Relaxed point defects in Sr2Bi2Se5 (P-3m1)

Each is one defect in a periodic cell, named by the atoms that it adds and removes. Nearby atoms may have rearranged, and its site needn't be the most stable one. Unless it was free, the lattice is the bulk crystal's, which may come from another functional.

One interstitial Na atom (Bi14NaSe35Sr14, charge -1), relaxed in r2SCAN+rVV10:
64
Lattice="8.5392 7.3952 0 -2.1348 11.0927 0 0 0 16.909" pbc="T T T"
Sr 2.134 6.164 1.747
Sr 0.008 2.464 1.771
Sr 6.407 6.169 1.77
Sr -0.003 9.857 1.771
Sr 4.26 9.857 1.763
Sr 6.408 13.546 1.754
Sr 2.145 13.567 1.758
Se 0.009 4.924 3.579
Se 4.271 4.951 3.58
Se 2.118 8.613 3.582
Se 6.372 8.653 3.567
Se 0.052 12.349 3.563
Se 4.272 12.318 3.583
Se 6.405 15.961 3.561
Na -2.116 11.077 4.791
Bi 2.164 3.712 5.488
Bi -0.003 7.372 5.5
Bi 4.253 7.408 5.501
Bi 2.15 11.107 5.489
Bi 6.405 11.095 5.488
Bi 4.278 14.782 5.475
Se 2.134 6.156 6.959
Se 4.291 9.879 6.971
Se 2.162 13.534 6.964
Se 6.391 13.56 6.964
Se 0.03 2.871 7.111
Se 6.067 5.959 7.115
Se 0.3 9.691 7.104
Bi 8.516 7.42 7.728
Se 4.218 4.941 9.843
Se 0.008 4.955 9.839
Se 2.12 8.593 9.826
Se 6.187 8.746 9.791
Se 4.268 12.339 9.801
Se 0.228 12.463 9.792
Se 6.375 15.752 9.797
Bi 6.404 18.482 10.822
Bi 2.12 3.728 11.34
Bi 0.012 7.382 11.331
Bi 4.222 7.377 11.323
Bi 2.179 11.067 11.299
Bi 6.398 11.152 11.303
Bi 4.216 14.762 11.317
Se -0.015 2.472 13.141
Se 6.407 6.158 13.136
Se 0.007 9.873 13.133
Se 2.132 6.163 13.231
Se 4.292 9.876 13.214
Se 2.132 13.528 13.212
Se 6.389 13.565 13.218
Sr -0.009 4.905 15.003
Sr 4.294 4.932 14.995
Sr 2.12 8.649 14.996
Sr 6.427 8.608 14.965
Sr -0.034 12.316 14.966
Sr 4.269 12.323 15.033
Sr 6.409 16.056 14.964
Se -0.001 0.001 16.841
Se 2.141 3.692 16.827
Se -0.007 7.397 16.824
Se 4.273 7.399 16.825
Se 2.117 11.101 16.833
Se 6.406 11.072 16.836
Se 4.285 14.804 16.831

One interstitial Na atom (Bi32NaSe80Sr32, charge +1), relaxed in r2SCAN+rVV10:
145
Lattice="0 0 16.909 17.0784 0 0 8.5392 14.7903 0" pbc="T T T"
Se 0 0 0.001
Se 4.288 0.001 0
Se 8.539 0 0
Se 12.79 0 0.001
Se 2.144 3.714 0
Se 14.934 3.713 0.001
Se 4.269 7.395 0
Se 12.809 7.395 0
Se 17.077 7.403 0.017
Se 6.395 11.077 0.001
Se 10.684 11.077 -0.001
Se 14.95 11.089 0.016
Se 19.205 11.089 0.018
Sr 4.294 2.478 1.825
Sr 8.54 2.47 1.839
Sr 12.786 2.476 1.826
Sr 17.079 2.485 1.82
Sr 6.411 6.158 1.838
Sr 10.67 6.158 1.839
Sr 8.541 9.833 1.825
Sr 10.694 13.546 1.819
Sr 23.465 13.545 1.82
Sr 14.939 6.169 1.86
Sr 19.219 6.169 1.859
Sr 12.814 9.851 1.859
Sr 17.078 9.859 1.875
Sr 21.345 9.851 1.859
Sr 14.954 13.557 1.859
Sr 19.204 13.556 1.859
Se 2.162 1.243 3.625
Se 14.921 1.242 3.626
Se 8.541 12.293 3.626
Se 6.415 1.239 3.69
Se 10.667 1.238 3.69
Se 4.285 4.929 3.69
Se 8.541 4.926 3.696
Se 12.797 4.927 3.691
Se 17.08 4.932 3.688
Se 6.411 8.611 3.689
Se 10.671 8.61 3.69
Se 14.942 8.622 3.713
Se 19.216 8.623 3.712
Se 12.816 12.318 3.687
Se 17.079 12.324 3.713
Se 21.344 12.319 3.687
Bi 0 0 5.277
Bi 4.31 0.021 5.573
Bi 8.54 0.005 5.617
Bi 12.769 0.022 5.573
Bi 2.174 3.722 5.573
Bi 6.416 3.705 5.617
Bi 10.664 3.704 5.617
Bi 14.906 3.722 5.574
Bi 4.275 7.394 5.617
Bi 8.54 7.384 5.618
Bi 12.806 7.393 5.617
Bi 17.079 7.394 5.613
Bi 6.403 11.048 5.573
Bi 10.677 11.048 5.573
Bi 14.942 11.094 5.613
Bi 19.215 11.094 5.612
Se 17.078 2.445 6.942
Se 10.661 13.565 6.94
Se 23.498 13.567 6.942
Se 4.269 2.464 7.08
Se 8.538 2.467 7.1
Se 12.808 2.465 7.08
Se 14.937 6.148 7.086
Se 19.22 6.149 7.085
Se 6.407 6.161 7.1
Se 10.671 6.16 7.1
Se 8.539 9.861 7.081
Se 12.793 9.86 7.086
Se 17.078 9.86 7.09
Se 21.363 9.861 7.085
Se 14.935 13.57 7.086
Se 19.221 13.57 7.085
Na 8.545 14.785 8.457
Se 6.396 1.22 9.824
Se 10.682 1.221 9.824
Se 4.254 4.929 9.824
Se 8.539 4.931 9.819
Se 12.825 4.93 9.823
Se 17.079 4.93 9.829
Se 6.398 8.641 9.825
Se 10.681 8.642 9.824
Se 14.946 8.63 9.81
Se 19.21 8.629 9.81
Se 12.809 12.326 9.829
Se 17.079 12.323 9.81
Se 21.348 12.326 9.83
Se 2.12 1.224 9.969
Se 14.959 1.224 9.967
Se 8.539 12.342 9.969
Bi 6.402 3.696 11.297
Bi 10.675 3.697 11.297
Bi 14.941 3.741 11.336
Bi 19.214 3.743 11.337
Bi 8.538 7.396 11.297
Bi 12.812 7.397 11.293
Bi 17.077 7.406 11.292
Bi 21.343 7.396 11.293
Bi 10.712 11.067 11.336
Bi 14.953 11.087 11.293
Bi 19.201 11.086 11.293
Bi 23.443 11.067 11.337
Bi 12.849 14.768 11.337
Bi 17.078 14.785 11.293
Bi 21.308 14.769 11.336
Bi -0.001 -0.001 11.634
Se 4.273 2.472 13.222
Se 8.538 2.467 13.197
Se 12.802 2.472 13.222
Se 6.401 6.168 13.198
Se 10.675 6.168 13.197
Se 14.946 6.18 13.219
Se 19.206 6.179 13.22
Se 8.538 9.858 13.222
Se 12.821 9.863 13.219
Se 17.076 9.864 13.214
Se 21.332 9.861 13.22
Se 14.951 13.552 13.22
Se 19.203 13.552 13.219
Se 17.076 2.497 13.284
Se 10.696 13.548 13.284
Se 23.455 13.547 13.285
Sr 8.54 4.931 15.034
Sr 2.152 1.245 15.09
Sr 6.413 1.234 15.05
Sr 10.664 1.233 15.051
Sr 14.923 1.245 15.09
Sr 4.273 4.939 15.051
Sr 12.804 4.94 15.051
Sr 17.076 4.958 15.085
Sr 6.398 8.622 15.051
Sr 10.679 8.622 15.05
Sr 14.948 8.632 15.071
Sr 19.206 8.632 15.072
Sr 8.538 12.305 15.09
Sr 12.831 12.314 15.083
Sr 17.077 12.32 15.071
Sr 21.323 12.313 15.085
Se 6.412 3.702 16.892
Se 10.668 3.701 16.893
Se 8.54 7.387 16.892
